Relaxed structures: C2/c BiO2(11-1) on F-43m CdTe(110)

2 cells of BiO2(11-1) on 3 of CdTe(110), with [1-10] along [001]; the film is strained by +4.4% and −3.1% in the plane and +0.5% along its normal. The learned potential PET-MAD placed the film on the substrate, for up to three pairs of terminations. DFT then relaxed up to 6 Å on each side of the interface, with the rest of the substrate held and the rest of the film rigid, and the same atoms of each slab alone.

The interface (40 Bi, 30 Cd, 80 O and 30 Te atoms), relaxed in r2SCAN+rVV10:
180
Lattice="0 6.5269 0 -13.8457 0 0 0 0 56" pbc="T T F"
Te -9.233 5.041 7.168
Te -4.618 5.041 7.168
Te -0.002 5.041 7.168
Cd -11.542 3.733 7.974
Cd -6.927 3.733 7.974
Cd -2.311 3.733 7.974
Cd -9.231 6.459 9.588
Cd -4.616 6.459 9.588
Cd -0.001 6.459 9.588
Te -11.541 1.579 9.716
Te -6.926 1.579 9.716
Te -2.31 1.579 9.716
Cd -11.538 3.264 11.979
Cd -6.923 3.264 11.979
Cd -2.308 3.264 11.979
Te -9.23 4.895 11.979
Te -4.615 4.895 11.979
Te 0 4.895 11.979
Cd -9.23 0 14.286
Cd -4.615 0 14.286
Cd 0 0 14.286
Te -11.538 1.632 14.286
Te -6.923 1.632 14.286
Te -2.308 1.632 14.286
Cd -11.538 3.264 16.594
Cd -6.923 3.264 16.594
Cd -2.308 3.264 16.594
Te -9.23 4.895 16.594
Te -4.615 4.895 16.594
Te 0 4.895 16.594
Cd -9.23 0 18.901
Cd -4.615 0 18.901
Cd 0 0 18.901
Te -11.538 1.632 18.901
Te -6.923 1.632 18.901
Te -2.308 1.632 18.901
Cd -11.538 3.264 21.209
Cd -6.923 3.264 21.209
Cd -2.308 3.264 21.209
Te -9.23 4.895 21.209
Te -4.615 4.895 21.209
Te 0 4.895 21.209
Cd -9.23 0 23.517
Cd -4.615 0 23.517
Cd 0 0 23.517
Te -11.538 1.632 23.517
Te -6.923 1.632 23.517
Te -2.308 1.632 23.517
Cd -2.073 3.394 25.639
Cd -11.81 3.291 25.818
Cd -7.03 3.308 25.794
Te -9.384 4.825 25.759
Te -4.678 4.946 25.893
Te -0.022 5.166 25.985
Te -11.891 1.144 27.695
Cd -4.841 0.472 27.816
Cd -9.242 0.008 27.966
Te -7.183 1.869 28.191
Te -3.186 2.988 28.195
O -1.922 2.136 29.608
Cd -13.488 2.054 29.667
O -9.176 5.309 29.758
O -4.199 6.413 29.793
Bi -9.679 3.152 29.936
Bi -2.218 6.162 29.901
O -11.863 3.515 30.142
O -9.178 1.469 31.432
O -4.367 2.786 31.504
O -2.258 4.767 31.517
Bi -5.737 1.007 31.606
O -11.387 6.142 31.641
O -0.19 2.785 31.711
O -2.2 0.663 31.839
Bi -2.376 2.726 31.767
Bi -9.214 5.966 31.768
Bi -12.552 4.433 31.875
O -9.559 3.898 31.965
O -7.205 5.809 32.17
O -6.864 2.516 32.722
O -13.819 5.79 32.77
O -4.783 0.379 33.427
Bi -8.813 2.465 33.544
O -11.82 3.537 33.539
Bi -5.743 4.275 33.547
Bi -2.008 5.842 33.585
Bi -12.539 1.009 33.671
O -2.651 3.276 33.756
O -9.706 6.457 33.778
O -0.768 1.109 34.349
O -7.703 4.248 34.483
O -7.405 0.864 35.166
O -0.451 4.13 35.215
O -5.263 2.904 35.294
O -12.226 6.164 35.313
Bi -5.269 0.867 35.459
Bi -1.8 2.515 35.521
Bi -8.716 5.767 35.5
Bi -12.181 4.129 35.557
O -12.193 2.101 35.666
O -5.27 5.365 35.666
O -3.139 0.892 35.803
O -10.062 4.156 35.803
O -9.799 0.68 36.589
O -2.876 3.943 36.589
Bi -11.839 0.719 37.339
O -0.887 1.826 37.265
Bi -4.917 3.982 37.339
O -7.81 5.09 37.265
Bi -8.634 2.477 37.439
Bi -1.712 5.74 37.439
O -5.754 1.368 37.509
O -12.677 4.631 37.509
O -10.68 2.523 38.177
O -3.757 5.786 38.177
O -3.493 2.308 38.969
O -10.416 5.571 38.969
O -8.297 1.094 39.115
O -1.374 4.357 39.115
Bi -4.83 0.688 39.278
Bi -1.368 2.317 39.281
Bi -11.753 3.951 39.278
Bi -8.291 5.581 39.281
O -1.376 0.277 39.452
O -8.298 3.54 39.452
O -13.09 2.331 39.589
O -6.167 5.594 39.589
O -5.904 2.118 40.375
O -12.827 5.382 40.375
O -3.915 0.002 41.05
Bi -7.945 2.157 41.125
O -10.838 3.265 41.05
Bi -1.022 5.421 41.125
Bi -11.663 0.652 41.224
Bi -4.74 3.916 41.224
O -1.859 2.806 41.294
O -8.782 6.07 41.294
O -13.708 0.698 41.963
O -6.785 3.962 41.963
O -6.521 0.483 42.755
O -13.444 3.746 42.755
O -4.402 2.533 42.9
O -11.325 5.796 42.9
Bi -4.396 0.492 43.066
Bi -0.935 2.126 43.064
Bi -11.319 3.756 43.066
Bi -7.858 5.39 43.064
O -11.326 1.715 43.237
O -4.404 4.979 43.237
O -2.284 0.506 43.385
O -9.207 3.769 43.385
O -8.884 0.321 44.16
O -1.961 3.584 44.16
O -0.027 1.373 44.828
O -6.95 4.636 44.828
Bi -10.909 0.381 44.949
Bi -3.986 3.645 44.949
Bi -7.641 2.075 45.014
Bi -0.719 5.338 45.014
O -4.883 1.054 45.074
O -11.806 4.317 45.074
O -9.66 2.122 45.829
O -2.737 5.385 45.829
O -7.274 0.618 46.618
O -2.507 1.776 46.571
O -0.351 3.882 46.618
O -9.43 5.039 46.571
Bi -3.957 0.289 46.727
Bi -10.88 3.552 46.727
O -12.038 1.825 46.844
O -5.115 5.089 46.844
Bi -0.359 1.794 46.879
Bi -7.281 5.058 46.879
O -7.212 3.024 47.076
O -0.29 6.287 47.076
O -4.822 1.207 48.337
O -11.745 4.471 48.337
Bi -6.902 1.301 48.626
Bi -13.825 4.565 48.626
O -0.385 2.453 48.816
O -7.307 5.717 48.816

The strained slab of C2/c BiO2(11-1) alone (40 Bi and 80 O atoms), relaxed in r2SCAN+rVV10:
120
Lattice="0 6.5269 0 -13.8457 0 0 0 0 33.6" pbc="T T F"
O -2.43 2.205 7.273
O -9.352 5.469 7.272
Bi -2.8 0.094 7.473
Bi -9.721 3.358 7.473
O -4.864 0.179 7.765
O -11.785 3.443 7.766
O -9.441 1.632 9.026
O -2.518 4.895 9.026
Bi -2.425 2.862 9.205
Bi -9.347 6.126 9.204
O -4.59 2.79 9.268
O -11.512 6.054 9.268
Bi -5.749 1.067 9.377
Bi -12.672 4.331 9.378
O -2.409 0.776 9.478
O -0.283 2.87 9.473
O -9.331 4.04 9.479
O -7.205 6.132 9.473
O -6.975 2.511 10.253
O -0.053 5.774 10.254
O -4.831 0.293 11.028
O -11.754 3.557 11.028
Bi -12.624 0.965 11.118
Bi -8.988 2.567 11.072
Bi -5.701 4.229 11.118
Bi -2.066 5.83 11.072
O -9.639 0.03 11.262
O -2.716 3.294 11.263
O -0.794 1.063 11.926
O -7.717 4.327 11.926
O -7.391 0.872 12.737
O -0.468 4.136 12.737
O -5.285 2.892 12.801
O -12.208 6.155 12.801
Bi -1.809 2.522 13.009
Bi -8.732 5.785 13.009
Bi -5.28 0.857 13.053
Bi -12.203 4.12 13.053
O -12.209 2.102 13.186
O -5.286 5.365 13.186
O -3.154 0.893 13.323
O -10.077 4.156 13.323
O -9.815 0.68 14.109
O -2.892 3.943 14.109
O -0.903 1.827 14.784
O -7.826 5.09 14.784
Bi -11.855 0.719 14.859
Bi -4.932 3.982 14.859
O -5.769 1.368 15.028
Bi -8.65 2.477 14.958
O -12.692 4.632 15.028
Bi -1.727 5.741 14.958
O -10.695 2.523 15.697
O -3.772 5.787 15.697
O -3.509 2.308 16.488
O -10.431 5.572 16.488
O -8.313 1.094 16.634
O -1.39 4.358 16.634
Bi -4.846 0.688 16.798
Bi -1.384 2.317 16.8
Bi -11.768 3.951 16.798
Bi -8.306 5.581 16.8
O -1.391 0.277 16.971
O -8.314 3.54 16.971
O -13.105 2.331 17.109
O -6.182 5.595 17.109
O -5.92 2.119 17.894
O -12.843 5.382 17.894
O -3.931 0.002 18.57
Bi -7.96 2.157 18.644
O -10.854 3.265 18.57
Bi -1.037 5.421 18.644
Bi -11.678 0.652 18.744
Bi -4.755 3.916 18.744
O -1.875 2.807 18.814
O -8.797 6.07 18.814
O -13.723 0.698 19.482
O -6.8 3.962 19.482
O -6.537 0.483 20.274
O -13.46 3.747 20.274
O -4.418 2.533 20.42
O -11.341 5.796 20.42
Bi -4.412 0.493 20.586
Bi -0.951 2.127 20.583
Bi -11.334 3.756 20.586
Bi -7.874 5.39 20.583
O -11.342 1.715 20.757
O -4.419 4.979 20.757
O -2.299 0.506 20.905
O -9.222 3.769 20.905
O -8.899 0.321 21.68
O -1.976 3.584 21.68
O -0.043 1.373 22.348
O -6.965 4.637 22.348
Bi -10.925 0.382 22.468
Bi -7.657 2.075 22.534
Bi -4.002 3.645 22.468
Bi -0.734 5.338 22.534
O -4.899 1.054 22.594
O -11.822 4.317 22.594
O -9.676 2.122 23.349
O -2.753 5.385 23.349
O -7.29 0.619 24.138
O -2.522 1.776 24.09
O -0.367 3.882 24.138
O -9.445 5.039 24.09
Bi -3.972 0.289 24.246
Bi -10.895 3.553 24.246
O -12.053 1.825 24.363
Bi -0.374 1.794 24.399
Bi -7.297 5.058 24.399
O -5.13 5.089 24.363
O -7.228 3.024 24.595
O -0.305 6.288 24.595
O -4.838 1.207 25.857
O -11.761 4.471 25.857
Bi -6.918 1.301 26.145
Bi -13.84 4.565 26.145
O -0.4 2.454 26.335
O -7.323 5.717 26.335
